Relaxed surfaces of KO6Hf6C12Ti9Rb (P-31m)

Miller indices refer to the conventional cell with roughly a = 5.5 Å, c = 33.2 Å. A slab's termination, or an adsorbate's site, needn't be the most stable one. Unless it was free, the lattice is the bulk crystal's, which may come from another functional.

A (0001) slab (24 C, 12 Hf, 2 K, 12 O, 2 Rb and 18 Ti atoms), relaxed in r2SCAN:
70
Lattice="5.4605 0 0 -2.7302 4.7289 0 0 0 49.1257" pbc="T T F"
Rb 2.73 1.576 8.082
O 1.829 0.016 10.176
O 4.532 1.576 10.176
O 1.83 3.136 10.176
Hf 0.902 1.576 11.307
Hf -1.816 3.16 11.307
Hf 0.914 4.722 11.307
C 0 0 12.609
C 2.73 1.576 12.611
C 0 3.153 12.609
Ti 1.822 0.003 13.9
Ti 4.547 1.576 13.9
Ti 1.822 3.15 13.9
C 3.64 0 15.095
C 0.91 1.576 15.095
C -1.82 3.153 15.095
Ti 0 0 16.332
Ti 2.73 1.576 16.333
Ti 0 3.153 16.331
C 1.82 0 17.571
C -0.91 1.576 17.571
C 1.82 3.153 17.571
Ti 3.638 0 18.761
Ti 0.911 1.579 18.761
Ti -1.819 3.15 18.761
C 0 0 20.059
C 2.73 1.576 20.058
C 0 3.153 20.058
Hf 1.814 0 21.341
Hf -0.907 1.571 21.341
Hf 1.823 3.158 21.341
O 3.62 0 22.511
O 0.92 1.594 22.511
O -1.81 3.135 22.511
K 2.73 1.576 24.563
K 0 3.153 24.563
O 1.84 0 26.615
O -0.92 1.593 26.615
O 1.81 3.135 26.615
Hf 3.646 0 27.784
Hf 0.907 1.571 27.784
Hf -1.823 3.158 27.784
C 0 0 29.066
C 2.73 1.576 29.067
C 0 3.153 29.067
Ti 1.823 0 30.365
Ti -0.911 1.578 30.365
Ti 1.819 3.15 30.365
C 3.64 0 31.555
C 0.91 1.576 31.555
C -1.82 3.153 31.555
Ti 0 0 32.793
Ti 2.73 1.576 32.795
Ti 0 3.153 32.793
C 1.82 0 34.031
C -0.91 1.576 34.031
C 1.82 3.152 34.031
Ti 0.908 1.579 35.226
Ti -1.817 3.153 35.226
Ti 0.909 4.726 35.226
C 0 0 36.517
C 2.73 1.576 36.517
C 0 3.153 36.515
Hf 1.816 0.007 37.818
Hf 4.546 1.569 37.818
Hf 1.828 3.153 37.818
O 0.901 1.592 38.949
O -1.801 3.153 38.949
O 0.901 4.713 38.949
Rb 0 3.153 41.043

A (2-1-12) slab (96 C, 48 Hf, 8 K, 48 O, 8 Rb and 72 Ti atoms), relaxed in r2SCAN with the first 122 atoms held:
280
Lattice="9.4578 0 0 0 33.6714 0 0 0 29.4601" pbc="T T F"
C 0 10.02 12.627
C 3.153 10.019 12.627
C 6.305 10.019 12.627
C 1.576 4.976 12.72
C 4.729 4.976 12.72
C 7.882 4.976 12.72
C 0 21.972 12.747
C 3.153 21.972 12.746
C 6.305 21.972 12.746
C 1.576 27.015 12.653
C 4.729 27.016 12.653
C 7.881 27.015 12.653
O 1.588 16.955 12.837
O 7.87 16.955 12.837
O 0 33.625 12.837
O 3.135 33.63 12.808
O 6.322 33.63 12.808
O 4.729 16.951 12.857
Ti 1.578 8.592 13.315
Ti 4.729 8.592 13.312
Ti 7.88 8.592 13.315
Ti 0 25.588 13.338
Ti 3.15 25.587 13.342
Ti 6.307 25.587 13.342
Ti 0 3.656 13.428
Ti 3.15 3.656 13.424
Ti 6.307 3.656 13.424
Rb 3.153 14.622 13.383
Rb 6.305 14.622 13.383
K 1.576 31.458 13.383
K 7.881 31.458 13.383
Ti 1.578 20.652 13.451
Ti 4.729 20.652 13.454
Ti 7.88 20.652 13.451
O 1.588 12.289 13.929
O 4.729 12.293 13.909
O 7.87 12.289 13.929
O 0 29.29 13.929
C 0 7.272 14.019
C 3.153 7.272 14.02
C 6.305 7.272 14.02
C 1.576 24.267 14.046
C 4.729 24.268 14.046
C 7.882 24.267 14.046
O 3.135 29.285 13.958
O 6.322 29.285 13.958
C 1.576 2.229 14.113
C 4.729 2.228 14.113
C 7.881 2.229 14.113
C 0 19.224 14.139
C 3.153 19.224 14.139
C 6.305 19.224 14.139
Hf 0 10.991 14.626
Hf 3.157 10.989 14.633
Hf 6.301 10.989 14.633
Ti 1.576 5.903 14.717
Ti 4.729 5.902 14.717
Ti 7.881 5.903 14.717
Ti 0 22.899 14.743
Ti 3.153 22.898 14.743
Ti 6.305 22.898 14.743
Hf 1.571 27.985 14.66
Hf 4.729 27.986 14.651
Hf 7.887 27.985 14.66
Hf 0 0.815 14.809
Hf 3.158 0.816 14.8
Hf 6.3 0.816 14.8
Hf 1.572 17.812 14.827
Hf 4.729 17.81 14.834
Hf 7.886 17.812 14.827
C 1.576 9.577 15.321
C 4.729 9.577 15.321
C 7.881 9.577 15.321
C 0 26.573 15.347
C 3.153 26.572 15.347
C 6.305 26.572 15.347
C 0 4.534 15.414
C 3.153 4.534 15.414
C 6.305 4.534 15.414
C 1.576 21.529 15.44
C 4.729 21.529 15.441
C 7.882 21.529 15.44
O 3.141 16.512 15.531
O 6.317 16.512 15.531
O 1.594 33.187 15.502
O 4.729 33.182 15.531
O 7.864 33.187 15.502
O 0 16.509 15.551
Ti 0 8.149 16.007
Ti 3.151 8.149 16.009
Ti 6.307 8.149 16.009
Ti 1.578 25.145 16.036
Ti 4.729 25.145 16.032
Ti 7.879 25.145 16.036
Ti 1.578 3.214 16.118
Ti 4.729 3.213 16.122
Ti 7.879 3.214 16.118
Rb 1.576 14.179 16.077
Rb 7.881 14.179 16.077
Ti 0 20.209 16.148
Ti 3.151 20.209 16.145
Ti 6.307 20.209 16.145
K 3.153 31.015 16.077
K 6.305 31.015 16.077
O 0 11.85 16.603
O 3.141 11.847 16.623
O 6.317 11.847 16.623
O 4.729 28.848 16.623
C 1.576 6.829 16.714
C 4.729 6.829 16.714
C 7.882 6.829 16.714
C 0 23.825 16.74
C 3.153 23.825 16.74
C 6.305 23.825 16.74
O 1.594 28.843 16.652
O 7.864 28.843 16.652
C 0 1.785 16.807
C 3.153 1.786 16.807
C 6.305 1.786 16.807
C 1.576 18.782 16.833
C 4.729 18.781 16.833
C 7.881 18.782 16.833
Rb 2.787 14.557 7.269
Rb 6.671 14.557 7.269
O 1.598 12.527 8.153
O 7.86 12.527 8.153
O 4.729 12.742 8.25
Ti 0 26.239 8.258
Ti 3.15 26.242 8.261
Ti 6.308 26.242 8.261
O 0 30.018 8.558
O 3.148 30.067 8.61
O 6.31 30.067 8.61
C 1.576 25.057 8.743
C 4.729 25.059 8.743
C 7.882 25.057 8.743
Hf 0 11.698 9.156
Hf 3.164 11.674 9.206
Hf 6.294 11.674 9.206
Hf 1.566 28.973 9.173
Hf 4.729 28.98 9.176
Hf 7.892 28.973 9.173
Ti 0 23.677 9.609
Ti 3.153 23.679 9.608
Ti 6.305 23.679 9.608
C 4.729 10.281 9.941
C 0 27.389 9.909
C 3.155 27.389 9.907
C 6.303 27.389 9.907
C 1.579 10.28 9.975
C 7.879 10.28 9.975
C 1.576 22.367 10.122
C 4.729 22.367 10.122
C 7.881 22.367 10.122
K 2.791 32.003 10.239
K 6.666 32.003 10.239
Ti 1.578 26.017 10.745
Ti 4.729 26.017 10.742
Ti 7.88 26.017 10.745
Ti 0 8.995 10.78
Ti 3.142 8.982 10.785
Ti 6.316 8.982 10.785
Ti 0 21.066 10.909
Ti 3.151 21.073 10.906
Ti 6.306 21.073 10.906
O 0 12.581 10.966
O 3.157 12.604 11.014
O 6.301 12.604 11.014
O 1.588 29.697 11.141
O 4.729 29.692 11.11
O 7.869 29.697 11.141
C 1.577 7.661 11.396
C 4.729 7.659 11.394
C 7.88 7.661 11.396
C 1.573 19.648 11.408
C 7.885 19.648 11.408
C 4.729 19.651 11.404
C 0 24.671 11.404
C 3.152 24.672 11.404
C 6.305 24.672 11.404
C 3.162 2.644 11.607
C 6.296 2.644 11.607
C 0 2.67 11.612
Hf 1.566 11.436 11.903
Hf 4.729 11.401 11.914
Hf 7.891 11.436 11.903
Hf 0 28.41 11.936
Hf 3.159 28.423 11.945
Hf 6.298 28.423 11.945
Hf 1.571 1.4 12.127
Hf 4.729 1.362 12.139
Hf 7.887 1.4 12.127
Ti 1.576 23.336 12.136
Ti 4.729 23.336 12.137
Ti 7.882 23.336 12.136
Ti 0 6.323 12.166
Ti 3.153 6.322 12.167
Ti 6.305 6.322 12.167
Hf 0 18.287 12.185
Hf 3.148 18.32 12.183
Hf 6.31 18.32 12.183
Ti 0 5.465 17.323
Ti 3.153 5.465 17.324
Ti 6.305 5.465 17.324
Hf 1.581 10.481 17.277
Hf 4.729 10.514 17.275
Hf 7.877 10.481 17.277
Ti 1.576 22.479 17.293
Ti 4.729 22.478 17.294
Ti 7.882 22.479 17.293
Hf 0 27.439 17.321
Hf 3.158 27.401 17.333
Hf 6.3 27.401 17.333
Hf 1.57 0.378 17.515
Hf 4.729 0.391 17.524
Hf 7.888 0.378 17.515
Hf 0 17.4 17.546
Hf 3.162 17.365 17.557
Hf 6.295 17.365 17.557
C 4.729 26.131 17.848
C 1.567 26.157 17.853
C 7.891 26.157 17.853
C 1.576 4.129 18.056
C 4.729 4.13 18.056
C 7.881 4.129 18.056
C 0 9.15 18.056
C 3.156 9.153 18.052
C 6.302 9.153 18.052
C 0 21.142 18.066
C 3.152 21.14 18.064
C 6.306 21.14 18.064
O 3.14 32.776 18.32
O 6.317 32.776 18.32
O 1.572 16.197 18.446
O 7.886 16.197 18.446
O 0 32.781 18.35
O 4.729 16.22 18.494
Ti 1.578 7.728 18.554
Ti 4.729 7.735 18.551
Ti 7.88 7.728 18.554
Ti 0 2.784 18.718
Ti 3.151 2.784 18.715
Ti 6.307 2.784 18.715
Ti 1.587 19.819 18.675
Ti 4.729 19.806 18.68
Ti 7.871 19.819 18.675
K 1.937 30.47 19.221
K 7.52 30.47 19.221
C 0 6.434 19.338
C 3.152 6.434 19.338
C 6.305 6.434 19.338
C 0 18.52 19.519
C 3.15 18.521 19.485
C 6.307 18.521 19.485
C 1.574 1.412 19.554
C 4.729 1.412 19.551
C 7.884 1.412 19.554
Ti 1.576 5.122 19.852
Ti 4.729 5.124 19.851
Ti 7.881 5.122 19.852
Hf 1.565 17.127 20.254
Hf 4.729 17.103 20.304
Hf 7.893 17.127 20.254
Hf 0 33.493 20.284
Hf 3.163 33.5 20.287
Hf 6.295 33.5 20.287
C 0 3.742 20.717
C 3.153 3.744 20.717
C 6.304 3.744 20.717
O 1.581 32.406 20.85
O 7.877 32.406 20.85
O 4.729 32.455 20.902
Ti 1.579 2.56 21.199
Ti 4.729 2.562 21.202
Ti 7.879 2.56 21.199
O 0 16.059 21.21
O 3.131 16.274 21.307
O 6.327 16.274 21.307
Rb 1.942 14.244 22.192
Rb 7.516 14.244 22.192

A (10-12) slab (72 C, 36 Hf, 6 K, 36 O, 6 Rb and 54 Ti atoms), relaxed in r2SCAN:
210
Lattice="5.4605 0 0 0 34.5456 0 0 0 29.4055" pbc="T T F"
Ti 2.133 4.748 8.196
C 2.84 10.894 8.178
Rb 2.503 15.402 8.153
Ti 4.897 22.165 8.272
C 0.146 28.317 8.265
O 4.764 0.698 8.424
C 3.746 5.739 8.457
Hf 4.515 12.109 8.46
O 2.069 18.102 8.49
C 1.051 23.157 8.533
Hf 1.823 29.533 8.545
O 0.71 13.334 8.628
K 5.264 32.71 8.583
Hf 0.932 1.771 8.802
O 3.474 30.761 8.764
Ti 0.026 6.974 8.935
Hf 3.692 19.192 8.873
C 2.765 3.093 9.029
Ti 2.79 24.391 9.012
C 0.07 20.51 9.103
C 1.673 8.124 9.164
C 4.438 25.542 9.242
Ti 3.431 9.456 9.374
Ti 0.738 26.874 9.452
C 5.309 10.63 9.648
Ti 4.53 4.306 9.675
Hf 1.736 11.888 9.73
Ti 1.833 21.723 9.75
C 2.613 28.047 9.729
O 1.843 0.293 9.798
C 0.941 5.391 9.802
Hf 4.502 29.299 9.82
O 4.612 17.725 9.863
C 3.705 22.808 9.877
Hf 3.713 1.329 10.098
O 3.596 12.992 10.064
Ti 2.706 6.683 10.239
Hf 1.018 18.739 10.171
O 0.902 30.412 10.153
Ti 0.011 24.1 10.316
C 0.05 2.569 10.529
C 4.513 7.791 10.505
C 2.814 19.986 10.601
C 1.817 25.206 10.582
Rb 5.397 15.121 10.66
Ti 0.816 9.002 10.815
K 2.69 32.361 10.772
Ti 3.58 26.417 10.892
Ti 1.832 3.827 11.061
C 2.639 10.239 11.125
Ti 4.597 21.244 11.137
C 5.405 27.653 11.208
C 3.647 4.967 11.377
O 4.551 34.357 11.368
Hf 4.481 11.502 11.48
O 1.856 17.236 11.454
C 0.951 22.383 11.453
Hf 1.784 28.913 11.563
Hf 0.931 0.882 11.772
Ti 5.447 6.19 11.785
O 0.834 12.575 11.752
Hf 3.693 18.3 11.847
O 3.587 29.994 11.849
Ti 2.75 23.606 11.861
C 2.752 2.132 12.08
C 1.798 7.391 12.062
C 4.562 24.806 12.139
C 0.056 19.55 12.154
Ti 3.586 8.567 12.387
Ti 4.527 3.379 12.533
Ti 0.89 25.982 12.465
Ti 1.83 20.796 12.611
C 5.385 9.836 12.673
C 0.908 4.547 12.827
C 2.689 27.248 12.753
C 3.672 21.962 12.903
O 1.855 33.893 12.913
Hf 1.755 11.089 12.966
O 4.61 16.773 12.986
Hf 4.518 28.501 13.044
Hf 3.666 0.459 13.249
Ti 2.707 5.772 13.2
O 3.575 12.178 13.333
Hf 0.968 17.874 13.323
Ti 0.011 23.188 13.277
O 0.88 29.593 13.418
C 4.521 6.975 13.523
C 0.017 1.693 13.597
C 1.825 24.389 13.6
C 2.781 19.11 13.674
Ti 0.884 8.143 13.841
Rb 0.013 14.276 13.842
Ti 3.648 25.558 13.918
K 2.743 31.536 13.894
Ti 1.816 2.952 13.985
Ti 4.579 20.368 14.062
C 2.678 9.397 14.189
C 3.638 4.11 14.312
C 5.441 26.811 14.268
C 0.941 21.525 14.389
Hf 4.498 10.633 14.536
O 4.565 33.459 14.486
O 1.869 16.335 14.559
Hf 1.802 28.047 14.615
Ti 5.444 5.328 14.664
Ti 2.747 22.744 14.741
Hf 0.929 0.025 14.791
O 0.861 11.738 14.846
Hf 3.692 17.439 14.87
O 3.626 29.159 14.92
C 1.789 6.547 15.016
C 2.749 1.261 15.137
C 4.553 23.962 15.093
C 0.053 18.676 15.216
Ti 3.612 7.704 15.343
Ti 0.914 25.12 15.42
Ti 4.543 2.514 15.487
K 5.448 31.081 15.511
Rb 2.717 13.796 15.564
Ti 1.846 19.929 15.564
C 5.41 8.962 15.732
C 0.905 3.683 15.805
C 2.713 26.379 15.809
C 3.669 21.097 15.883
O 1.85 33.024 15.987
Ti 2.72 4.884 16.129
Hf 1.762 10.198 16.082
O 4.616 15.894 16.072
Ti 0.023 22.3 16.206
Hf 4.525 27.613 16.156
O 3.581 11.299 16.42
Hf 0.975 16.983 16.44
Hf 3.673 34.116 16.361
C 4.519 6.11 16.503
O 0.875 28.725 16.492
C 1.822 23.525 16.579
C 0.042 0.824 16.652
C 2.806 18.237 16.732
Ti 0.901 7.277 16.795
Ti 1.84 2.091 16.94
Ti 3.664 24.693 16.872
Ti 4.604 19.505 17.019
C 3.628 3.266 17.266
C 2.675 8.523 17.251
C 0.932 20.681 17.344
C 5.439 25.94 17.325
Ti 5.44 4.466 17.544
Hf 4.497 9.772 17.559
Ti 2.744 21.882 17.621
Hf 1.799 27.191 17.633
O 4.603 32.624 17.557
O 1.897 15.497 17.653
Hf 0.947 33.705 17.843
Hf 3.709 16.57 17.925
C 1.78 5.69 17.952
O 0.874 10.836 17.951
C 4.543 23.105 18.028
O 3.639 28.261 18.037
C 2.786 0.42 18.198
Ti 3.593 6.828 18.268
C 0.091 17.833 18.28
Ti 0.898 24.245 18.344
Ti 4.611 1.655 18.513
Ti 1.914 19.07 18.591
K 0.04 30.257 18.633
Rb 2.794 12.951 18.745
C 0.914 2.866 18.823
C 5.377 8.086 18.805
C 3.678 20.281 18.901
C 2.68 25.504 18.876
Ti 2.719 3.972 19.09
Hf 1.712 9.333 19.234
Ti 0.024 21.389 19.166
O 4.595 15.08 19.341
Hf 4.478 26.743 19.307
O 1.828 32.206 19.252
C 4.486 5.264 19.528
O 3.579 10.347 19.543
C 1.789 22.681 19.604
O 0.887 27.779 19.608
Hf 3.689 33.318 19.585
C 0.117 0.025 19.676
Ti 0.897 6.35 19.656
Hf 0.994 16.185 19.675
Ti 3.66 23.766 19.731
C 2.882 17.442 19.758
Ti 1.993 1.198 19.954
Ti 4.76 18.616 20.031
C 3.752 2.53 20.164
C 1.057 19.948 20.242
C 2.66 7.563 20.303
Ti 5.4 3.682 20.394
C 5.425 24.979 20.377
Hf 4.499 8.88 20.533
Ti 2.705 21.098 20.47
Hf 1.798 26.301 20.604
O 4.717 31.857 20.641
O 2.021 14.738 20.777
K 2.927 29.908 20.822
C 1.68 4.916 20.873
O 0.662 9.97 20.916
Hf 3.676 15.964 20.946
C 4.444 22.334 20.949
Hf 0.908 33.085 20.86
O 3.426 27.375 20.981
Ti 3.294 5.908 21.134
C 2.584 34.3 21.14
C 5.351 17.178 21.227
Ti 0.597 23.324 21.209
Rb 0.228 12.671 21.252

A (2-1-13) slab (96 C, 48 Hf, 8 K, 48 O, 8 Rb and 72 Ti atoms), relaxed in r2SCAN with the first 172 atoms held:
280
Lattice="9.4578 0 0 4.7289 34.2204 0 0 0 31.1236" pbc="T T F"
Ti 6.305 22.967 12.268
Ti 9.458 22.967 12.268
Ti 12.61 22.967 12.268
Ti 3.151 8.163 12.369
Ti 6.307 8.163 12.369
Ti 9.458 8.164 12.366
Hf 4.729 28.046 12.576
Hf 7.887 28.044 12.585
Hf 11.029 28.044 12.585
C 3.153 1.757 12.663
C 6.305 1.757 12.663
C 9.458 1.756 12.663
Rb 7.881 14.17 12.911
Rb 11.034 14.17 12.911
C 4.729 21.547 12.855
C 7.882 21.547 12.855
C 11.034 21.547 12.855
C 1.576 6.792 12.967
C 4.729 6.792 12.967
C 7.882 6.792 12.967
Hf 1.571 0.295 13.237
Hf 4.729 0.293 13.246
Hf 7.887 0.295 13.237
C 6.305 26.582 13.159
C 9.458 26.583 13.159
C 12.61 26.582 13.159
O 3.141 11.801 13.271
O 6.317 11.801 13.271
O 9.458 11.806 13.252
Ti 3.151 20.176 13.453
Ti 6.307 20.176 13.453
Ti 9.458 20.175 13.456
Ti 3.153 5.372 13.554
Ti 6.305 5.372 13.554
Ti 9.458 5.372 13.554
Ti 4.729 25.105 13.73
Ti 7.879 25.104 13.733
Ti 11.036 25.104 13.733
O 7.864 33.164 13.834
O 11.051 33.164 13.834
Hf 1.572 10.45 13.871
Hf 7.886 10.45 13.871
Hf 4.729 10.452 13.864
O 4.729 33.157 13.863
C 4.729 18.698 14.027
C 7.881 18.698 14.027
C 11.034 18.698 14.027
C 1.576 3.953 14.141
C 4.729 3.952 14.142
C 7.882 3.953 14.141
K 6.305 30.953 14.236
K 12.61 30.953 14.236
C 6.305 23.733 14.331
C 9.458 23.733 14.331
C 12.611 23.733 14.331
C 3.153 8.987 14.445
C 6.305 8.987 14.445
C 9.458 8.988 14.446
Hf 3.157 17.236 14.601
Hf 6.301 17.236 14.601
Hf 9.458 17.234 14.609
O 4.729 28.749 14.61
O 7.864 28.742 14.639
O 11.051 28.742 14.639
Ti 3.15 2.581 14.74
Ti 6.307 2.581 14.74
Ti 9.458 2.58 14.743
Ti 4.729 22.313 14.919
Ti 7.881 22.313 14.918
Ti 11.034 22.313 14.918
Ti 1.578 7.51 15.019
Ti 4.729 7.511 15.017
Ti 7.88 7.51 15.019
O 4.729 15.88 15.221
O 7.87 15.884 15.201
O 11.046 15.884 15.201
Hf 6.3 27.391 15.236
Hf 9.458 27.393 15.227
Hf 12.616 27.391 15.236
C 1.576 1.104 15.314
C 4.729 1.103 15.314
C 7.881 1.104 15.314
C 3.153 20.894 15.506
C 6.305 20.894 15.506
C 9.458 20.894 15.506
C 3.153 6.138 15.618
C 6.305 6.138 15.618
C 9.458 6.138 15.618
Rb 3.153 13.516 15.562
Rb 6.305 13.516 15.562
C 4.729 25.929 15.81
C 7.881 25.928 15.81
C 11.034 25.928 15.81
O 1.588 11.148 15.922
O 7.87 11.148 15.922
O 4.729 11.153 15.903
Hf 4.729 33.86 15.897
Hf 7.887 33.862 15.888
Hf 11.029 33.862 15.888
Ti 4.729 19.521 16.107
Ti 7.88 19.522 16.104
Ti 11.036 19.522 16.104
Ti 1.576 4.719 16.205
Ti 4.729 4.719 16.205
Ti 7.881 4.719 16.205
Ti 6.307 24.451 16.384
Ti 9.458 24.452 16.38
Ti 12.608 24.451 16.384
Hf 3.157 9.796 16.522
Hf 6.301 9.796 16.522
Hf 9.458 9.798 16.515
O 6.322 32.51 16.485
O 9.458 32.503 16.514
O 12.593 32.51 16.485
C 3.153 18.045 16.678
C 6.305 18.045 16.678
C 9.458 18.044 16.678
C 3.153 3.299 16.792
C 6.305 3.299 16.792
C 9.458 3.299 16.793
K 7.881 30.299 16.887
K 11.034 30.299 16.887
C 4.729 23.08 16.982
C 7.882 23.079 16.982
C 11.034 23.079 16.982
C 1.576 8.334 17.096
C 4.729 8.334 17.096
C 7.881 8.334 17.096
Hf 4.729 16.58 17.26
Hf 7.886 16.582 17.252
Hf 11.03 16.582 17.252
O 6.322 28.089 17.29
O 9.458 28.096 17.261
O 12.593 28.089 17.29
Ti 1.578 1.928 17.39
Ti 4.729 1.927 17.394
Ti 7.879 1.928 17.39
Ti 3.153 21.66 17.569
Ti 6.305 21.66 17.569
Ti 9.458 21.66 17.569
Ti 3.151 6.856 17.67
Ti 6.307 6.856 17.67
Ti 9.458 6.857 17.668
O 3.141 15.231 17.852
O 6.317 15.231 17.852
O 9.458 15.226 17.872
Hf 4.729 26.739 17.878
Hf 7.887 26.737 17.887
Hf 11.029 26.737 17.887
C 9.458 0.449 17.965
C 3.153 0.45 17.965
C 6.305 0.45 17.965
Rb 7.881 12.863 18.213
Rb 11.034 12.863 18.213
C 4.729 20.24 18.157
C 7.882 20.24 18.157
C 11.034 20.24 18.157
C 1.576 5.485 18.269
C 4.729 5.485 18.268
C 7.882 5.485 18.269
C 6.305 25.275 18.461
C 9.458 25.276 18.461
C 12.61 25.275 18.461
Hf 6.3 33.208 18.538
Hf 9.458 33.206 18.547
Hf 12.616 33.208 18.538
Ti 3.151 18.869 18.755
Ti 6.307 18.869 18.755
Ti 9.458 18.868 18.758
Ti 3.153 4.066 18.856
Ti 6.305 4.066 18.856
Ti 9.458 4.065 18.856
O 3.147 12.374 7.545
O 6.311 12.374 7.545
O 9.458 12.435 7.595
K 6.61 31.239 7.898
K 12.305 31.239 7.898
Hf 4.729 11.595 8.431
Hf 7.884 11.631 8.462
Hf 11.032 11.631 8.462
O 7.858 29.48 8.925
O 11.057 29.48 8.925
O 4.729 29.64 8.956
C 3.15 10.045 9.206
C 6.308 10.045 9.206
C 9.458 10.056 9.197
Ti 1.581 8.766 9.857
Ti 4.729 8.761 9.86
Ti 7.876 8.766 9.857
Hf 6.297 28.546 9.909
Hf 12.618 28.546 9.909
Hf 9.458 28.579 9.866
O 4.729 12.31 10.347
C 3.153 7.335 10.405
C 6.305 7.335 10.405
C 9.458 7.332 10.405
O 7.884 12.352 10.407
O 11.032 12.352 10.407
C 4.729 27.093 10.516
C 7.876 27.083 10.538
C 11.04 27.083 10.538
Ti 1.576 5.994 11.063
Ti 4.729 5.992 11.065
Ti 7.882 5.994 11.063
Hf 3.162 11.102 11.155
Hf 6.296 11.102 11.155
Hf 9.458 11.07 11.152
Ti 6.314 25.736 11.227
Ti 9.458 25.744 11.22
Ti 12.602 25.736 11.227
C 3.153 4.554 11.54
C 6.305 4.554 11.54
C 9.458 4.552 11.54
C 4.729 24.327 11.677
C 7.881 24.325 11.677
C 11.035 24.325 11.677
O 9.458 29.272 11.746
C 1.579 9.632 11.784
C 4.729 9.637 11.786
C 7.879 9.632 11.784
O 6.3 29.307 11.794
O 12.615 29.307 11.794
Ti 1.578 3.228 12.226
Ti 4.729 3.225 12.228
Ti 7.88 3.228 12.226
Ti 4.729 23.807 18.894
Ti 7.88 23.805 18.896
Ti 11.036 23.805 18.896
C 4.729 17.395 19.347
C 7.877 17.403 19.345
C 11.039 17.403 19.345
O 7.884 31.941 19.32
O 11.031 31.941 19.32
O 4.729 31.973 19.368
C 1.577 2.708 19.452
C 4.729 2.706 19.452
C 7.88 2.708 19.452
C 3.152 22.476 19.592
C 6.305 22.476 19.592
C 9.458 22.477 19.591
Ti 3.143 1.294 19.897
Ti 6.315 1.294 19.897
Ti 9.458 1.285 19.903
Hf 3.163 15.948 19.961
Hf 6.295 15.948 19.961
Hf 9.458 15.986 19.956
Ti 4.729 21.045 20.053
Ti 7.881 21.047 20.053
Ti 11.034 21.047 20.053
C 6.309 34.163 20.587
C 9.458 34.154 20.619
C 12.607 34.163 20.587
O 7.888 14.687 20.74
O 11.027 14.687 20.74
C 3.152 19.682 20.748
C 6.305 19.682 20.748
C 9.458 19.683 20.748
O 4.729 14.716 20.799
Ti 7.871 18.299 21.25
Ti 11.044 18.299 21.25
Hf 7.89 32.697 21.209
Hf 11.026 32.697 21.209
Ti 4.729 18.29 21.254
Hf 4.729 32.658 21.251
C 3.147 16.944 21.964
C 6.311 16.944 21.964
C 9.458 16.937 21.981
O 9.458 31.519 22.046
O 6.33 31.731 22.164
O 12.586 31.731 22.164
Hf 7.893 15.483 22.623
Hf 11.023 15.483 22.623
Hf 4.729 15.47 22.673
K 7.555 29.74 22.727
K 11.361 29.74 22.727
O 9.458 14.486 23.632
O 3.132 14.605 23.64
O 6.326 14.605 23.64
Rb 1.935 12.896 25.065
Rb 7.523 12.896 25.065
